Relaxed structures: LaOBr on PtS2

In the stack, the two sheets are strained by up to about 3% to share a cell.

The stack (Br20La20O20Pt15S30), relaxed in r2SCAN+rVV10:
105
Lattice="12.7537 0 0 -0.2437 12.7514 0 0 0 25.5686" pbc="T T F"
S 7.373 0.268 7.003
S 3.956 1.12 7.005
S 0.538 1.975 7.005
S 9.875 2.827 7.002
S 6.459 3.676 7.003
S 3.04 4.527 7.002
S 12.375 5.378 7.001
S 8.958 6.227 7.005
S 5.54 7.078 7.008
S 2.123 7.928 7.009
S 11.462 8.776 7.013
S 8.044 9.627 7.014
S 4.628 10.476 7.012
S 1.212 11.322 7.011
S 10.547 12.17 7.007
Pt 0 0 8.244
Pt 9.337 0.85 8.239
Pt 5.921 1.699 8.238
Pt 2.503 2.551 8.24
Pt 11.839 3.403 8.24
Pt 8.422 4.251 8.242
Pt 5.004 5.1 8.242
Pt 1.585 5.95 8.241
Pt 10.922 6.799 8.245
Pt 7.505 7.65 8.248
Pt 4.088 8.5 8.252
Pt 0.672 9.349 8.255
Pt 10.008 10.2 8.255
Pt 6.59 11.051 8.254
Pt 3.174 11.901 8.251
S 1.963 0.586 9.478
S 11.302 1.435 9.467
S 7.891 2.278 9.467
S 4.475 3.123 9.472
S 1.054 3.972 9.483
S 10.384 4.823 9.486
S 6.961 5.672 9.484
S 3.542 6.52 9.481
S 0.129 7.369 9.482
S 9.469 8.221 9.487
S 6.055 9.073 9.493
S 2.638 9.926 9.496
S 11.973 10.778 9.496
S 8.554 11.63 9.494
S 5.136 12.485 9.488
Br 12.338 4.636 12.838
Br 8.498 5.91 12.837
Br 4.65 7.188 12.844
Br 0.795 8.466 12.846
Br 9.694 9.739 12.841
Br 5.845 11.005 12.84
Br 11.135 0.797 12.864
Br 7.275 2.079 12.864
Br 3.424 3.36 12.85
Br 1.995 12.272 12.851
La 4.762 0.806 14.467
La 0.911 2.082 14.468
La 9.815 3.359 14.468
La 5.963 4.634 14.467
La 2.113 5.906 14.468
La 11.016 7.184 14.465
La 7.165 8.461 14.465
La 3.315 9.734 14.464
La 12.218 11.008 14.465
La 8.369 12.282 14.466
O 0.31 0.171 15.709
O 6.686 0.17 15.703
O 2.836 1.446 15.702
O 9.213 1.447 15.709
O 5.361 2.722 15.709
O 11.739 2.722 15.702
O 1.511 3.996 15.709
O 7.889 3.997 15.701
O 4.038 5.272 15.701
O 10.415 5.271 15.708
O 0.188 6.546 15.701
O 6.565 6.546 15.708
O 2.714 7.821 15.708
O 9.091 7.822 15.701
O 5.241 9.097 15.702
O 11.617 9.097 15.708
O 1.39 10.372 15.703
O 7.767 10.372 15.709
O 3.917 11.647 15.709
O 10.293 11.647 15.704
La 11.138 0.807 16.945
La 7.288 2.083 16.944
La 3.438 3.358 16.945
La 12.34 4.634 16.946
La 8.49 5.907 16.943
La 4.64 7.184 16.944
La 0.789 8.459 16.944
La 9.692 9.734 16.945
La 5.841 11.008 16.945
La 1.991 12.283 16.945
Br 4.762 0.807 18.573
Br 0.911 2.082 18.573
Br 9.815 3.357 18.573
Br 5.964 4.632 18.573
Br 2.114 5.908 18.573
Br 11.017 7.183 18.573
Br 7.166 8.458 18.573
Br 3.316 9.733 18.573
Br 12.219 11.008 18.573
Br 8.369 12.284 18.573
